Relaxed point defects in Sr2CaTi3O9 (P4/mmm)

Each is one defect in a periodic cell, named by the atoms that it adds and removes. Nearby atoms may have rearranged, and its site needn't be the most stable one. Unless it was free, the lattice is the bulk crystal's, which may come from another functional.

Al in place of one Ti atom (AlCa8O72Sr16Ti23, charge -1), loosely relaxed in r2SCAN:
120
Lattice="7.7783 7.7783 0 -7.7783 7.7783 0 0 0 11.6635" pbc="T T T"
Ca 3.701 3.886 0.038
Ca -0.1 7.817 0.045
Ca -3.956 7.927 0.024
Ca 3.852 7.909 0.031
O -5.753 9.774 0.032
Ca 3.743 11.693 0.034
Ca -0.08 0.087 0.054
Ca -0.007 3.968 0.064
Ca -0.038 11.791 0.057
O -2.226 11.658 1.747
O 0.016 2.201 1.827
O -2.225 3.882 1.762
O -3.87 6.128 1.757
O 3.907 6.113 1.763
O -6.09 7.8 1.827
O 1.664 7.769 1.81
O 0.011 10.014 1.806
Ti -1.926 1.991 1.906
Al 1.919 1.963 1.913
Ti 1.893 5.793 1.915
Ti -5.89 5.903 1.91
Ti -1.985 5.885 1.903
Ti 5.793 5.888 1.901
O 3.908 9.439 1.945
O -3.917 9.479 1.931
Ti -2.034 9.759 1.901
Ti 1.914 9.752 1.911
O 2.193 3.867 1.951
O 0.008 5.551 1.994
O -1.663 7.769 1.985
O 6.121 7.759 1.98
O 2.238 11.662 1.95
O 0.022 13.332 1.993
O -5.859 9.69 3.833
Sr 0.006 0.024 3.871
O -1.914 1.994 3.862
Sr 0.022 3.859 3.872
Sr 3.86 3.874 3.864
O -2.001 5.776 3.852
O -5.754 5.866 3.861
O 2.022 5.868 3.864
Sr -3.912 7.799 3.861
Sr -0.003 7.773 3.877
Sr 3.881 7.785 3.864
O 1.916 9.682 3.865
O -1.915 9.774 3.852
Sr 0 11.661 3.882
Sr 3.881 11.66 3.869
O -1.997 13.545 3.85
O 0.011 1.841 5.812
Ti 1.907 1.947 5.782
Ti -1.97 1.974 5.832
O -1.82 3.882 5.812
O 1.868 3.885 5.821
O -3.873 5.723 5.826
O 3.905 5.721 5.826
Ti -1.991 5.831 5.831
Ti 5.783 5.832 5.832
Ti -5.853 5.858 5.827
O 0.02 5.923 5.814
Ti 1.926 5.857 5.831
O -5.717 7.771 5.806
O -2.022 7.771 5.819
O 2.063 7.773 5.815
O 5.759 7.767 5.815
O 0.01 9.615 5.818
Ti 1.904 9.724 5.832
O -3.872 9.814 5.815
Ti -1.972 9.754 5.83
O 3.902 9.815 5.827
O -1.815 11.658 5.814
O 1.865 11.659 5.828
O 0.019 13.7 5.812
O -1.893 1.971 7.782
Sr -0.019 3.917 7.78
Sr 3.814 3.899 7.791
O -1.958 5.757 7.783
O -5.755 5.857 7.781
O 2.022 5.852 7.785
Sr -3.939 7.836 7.767
Sr -0.07 7.803 7.762
Sr 3.857 7.819 7.765
Sr 7.731 7.821 7.76
O -5.834 9.671 7.784
O 1.937 9.661 7.784
O -1.902 9.753 7.789
Sr -0.036 11.72 7.781
Sr 3.831 11.698 7.782
O -1.964 13.538 7.784
O 1.678 3.862 9.707
O 0.042 6.129 9.663
O -2.227 7.742 9.667
O 5.547 7.743 9.671
O 3.928 10.016 9.715
O 1.676 11.638 9.69
O 0.041 13.896 9.654
O 0.026 1.602 9.814
Ti -1.99 2.012 9.766
Ti 1.87 1.978 9.804
Ti -5.893 5.896 9.758
Ti -2.007 5.879 9.771
Ti 1.886 5.899 9.763
Ti 5.766 5.884 9.773
O -5.49 7.746 9.838
O 2.299 7.75 9.835
O 0.035 9.377 9.822
Ti -1.991 9.787 9.773
Ti 1.874 9.759 9.759
O -3.855 10.008 9.759
O -1.584 3.854 9.857
O -3.845 5.495 9.866
O 3.932 5.491 9.874
O -1.588 11.628 9.86
O 1.841 5.687 11.656
O -1.72 5.927 11.656
O -1.983 9.507 11.658
O 5.788 9.526 11.653
O 2.093 9.787 11.65
O 1.843 13.463 11.657
O -1.71 13.716 11.655

Al in place of one Ti atom (AlCa8O72Sr16Ti23, charge +1), loosely relaxed in r2SCAN:
120
Lattice="7.7783 7.7783 0 -7.7783 7.7783 0 0 0 11.6635" pbc="T T T"
O -5.677 5.844 0.02
O -1.988 5.832 0.005
O 2.088 5.792 0
Ca -0.101 7.821 0.002
O 1.795 9.759 0.01
O -5.657 9.895 0.008
O -1.528 1.898 0.086
O 0.749 0.937 1.801
O 0.002 6.183 1.831
O -2.32 7.803 1.847
O 3.872 10.09 1.762
O -0.002 13.865 1.842
Al 2.111 2.171 1.902
O -1.637 3.889 1.896
O 1.506 3.875 1.883
O 3.89 5.501 1.934
Ti -2.023 5.839 1.916
Ti 1.846 5.774 1.917
Ti 5.755 5.787 1.921
O 2.27 7.784 1.881
O 5.528 7.806 1.872
O -5.737 7.915 1.899
Ti 1.827 9.627 1.922
Ti -2.023 9.716 1.915
Ti 5.621 9.734 1.891
O -3.872 10.1 1.899
O -1.624 11.669 1.89
O 1.593 11.654 1.877
Ti 1.824 13.472 1.912
O -3.917 5.603 1.964
O -0.007 9.371 1.973
O -1.816 1.923 3.781
O 1.99 2.057 3.83
Sr -0.036 3.907 3.937
O 1.937 5.825 3.856
O -1.918 5.882 3.864
O 5.851 5.862 3.87
Sr 3.862 7.73 3.912
Sr -3.933 7.789 3.898
Sr -0.034 7.755 3.932
O -1.929 9.699 3.869
O 1.995 9.766 3.854
Sr -0.041 11.637 3.919
Sr 3.86 11.686 3.924
O 1.933 13.594 3.861
Sr -0.037 15.515 3.941
Sr 3.887 3.907 3.953
O 3.935 9.683 5.749
O 0.014 1.994 5.848
Ti 1.926 1.969 5.778
O -1.974 3.891 5.779
O 0.01 5.808 5.82
Ti 5.817 5.85 5.85
O -3.878 5.883 5.842
Ti -1.968 5.851 5.846
O 3.908 5.879 5.849
O -5.852 7.784 5.764
O 1.935 7.792 5.791
O -3.866 9.689 5.805
Ti -1.976 9.728 5.837
Ti 1.943 9.733 5.841
O -1.958 11.669 5.802
O 0.015 13.572 5.814
Ti 1.909 13.624 5.829
Ti -1.96 1.96 5.863
O 2.004 3.914 5.873
Ti 1.911 5.847 5.852
O -1.89 7.779 5.863
O 5.897 7.787 5.857
O 0.038 9.763 5.855
O 2.019 11.677 5.867
Sr 0.027 0.075 7.782
Sr -3.889 3.925 7.79
Sr 0.013 3.896 7.768
Sr 3.872 3.884 7.751
O -1.893 5.772 7.795
O -5.871 5.889 7.804
O 1.915 5.903 7.786
Sr -3.944 7.817 7.754
Sr 0.007 7.817 7.778
Sr 3.885 7.81 7.796
O -5.766 9.679 7.772
O -1.952 9.743 7.782
O 2.088 9.688 7.795
O 5.787 9.767 7.809
Sr -0.013 11.692 7.759
O -1.874 13.573 7.788
O 0.058 2.255 9.703
O 2.285 3.914 9.68
Ti 5.765 5.847 9.734
O -3.856 6.129 9.713
O 3.918 6.127 9.701
O 6.148 7.773 9.72
Ti -2.003 9.723 9.741
O 0.043 10.014 9.655
Ti 1.905 1.999 9.816
O 0.028 5.527 9.826
Ti 1.88 5.83 9.751
Ti -1.992 5.883 9.753
O -1.596 7.762 9.755
O 1.689 7.78 9.823
O -3.827 9.39 9.786
Ti 1.893 9.745 9.78
Ti 5.805 9.73 9.824
O -2.215 11.658 9.799
O 2.275 11.671 9.756
Ti 1.882 13.623 9.755
O -2.21 3.862 9.867
O -6.096 7.781 9.868
O 0.029 13.313 9.873
O 3.96 9.422 9.992
Ca -0.119 3.912 11.638
Ca 3.817 3.936 11.608
Ca -3.986 4.008 11.615
Ca -4.051 7.776 11.597
Ca -0.117 11.585 11.636
Ca -0.148 15.401 11.589
O 5.775 5.868 11.657
Ca 3.773 7.636 11.657
O -1.778 9.722 11.66
